Relaxed crystal structures

Na3ScCl6 (P42/mmc), relaxed in r2SCAN+rVV10:
{"group": "P4_2/mmc", "cell": {"a": 8.255, "c": 6.901}, "sites": [["Na", "2a", 0, 0, 0], ["Na", "4k", 0.2255, 0.5, 0.5], ["Sc", "2c", 0, 0.5, 0], ["Cl", "4m", 0.2998, 0.5, 0], ["Cl", "8o", 0, 0.2935, 0.2595]]}

Rb3YCl6 (P42/m), relaxed in r2SCAN+rVV10:
{"group": "P4_2/m", "cell": {"a": 8.997, "c": 7.43}, "sites": [["Rb", "2a", 0, 0, 0], ["Rb", "4j", 0.4172, 0.2339, 0], ["Y", "2c", 0, 0.5, 0], ["Cl", "4j", 0.2831, 0.5691, 0], ["Cl", "8k", 0.0588, 0.3006, 0.25]]}

Cs3ScCl6 (I4/m), relaxed in r2SCAN+rVV10:
{"group": "I4/m", "cell": {"a": 7.766, "c": 11.643}, "sites": [["Sc", "2a", 0, 0, 0], ["Cs", "2b", 0, 0, 0.5], ["Cs", "4d", 0, 0.5, 0.25], ["Cl", "4e", 0, 0, 0.2158], ["Cl", "8h", 0.1324, 0.2906, 0]]}

Cs3LuCl6 (I4/m), relaxed in r2SCAN+rVV10:
{"group": "I4/m", "cell": {"a": 7.859, "c": 11.804}, "sites": [["Lu", "2a", 0, 0, 0], ["Cs", "2b", 0, 0, 0.5], ["Cs", "4d", 0, 0.5, 0.25], ["Cl", "4e", 0, 0, 0.2199], ["Cl", "8h", 0.1317, 0.2994, 0]]}

Cs3LuCl6 (I4/m), relaxed in r2SCAN:
{"group": "I4/m", "cell": {"a": 7.971, "c": 11.883}, "sites": [["Lu", "2a", 0, 0, 0], ["Cs", "2b", 0, 0, 0.5], ["Cs", "4d", 0, 0.5, 0.25], ["Cl", "4e", 0, 0, 0.2189], ["Cl", "8h", 0.1328, 0.2957, 0]]}

Cs3BiCl6 (I4/m), relaxed in r2SCAN+rVV10:
{"group": "I4/m", "cell": {"a": 7.986, "c": 12.023}, "sites": [["Bi", "2a", 0, 0, 0], ["Cs", "2b", 0, 0, 0.5], ["Cs", "4d", 0, 0.5, 0.25], ["Cl", "4e", 0, 0, 0.2264], ["Cl", "8h", 0.1326, 0.311, 0]]}

Cs3AlCl6 (Fm-3m), relaxed in r2SCAN+rVV10:
{"group": "Fm-3m", "cell": {"a": 10.998}, "sites": [["Al", "4a", 0, 0, 0], ["Cs", "4b", 0.5, 0.5, 0.5], ["Cs", "8c", 0.25, 0.25, 0.25], ["Cl", "24e", 0.2112, 0, 0]]}
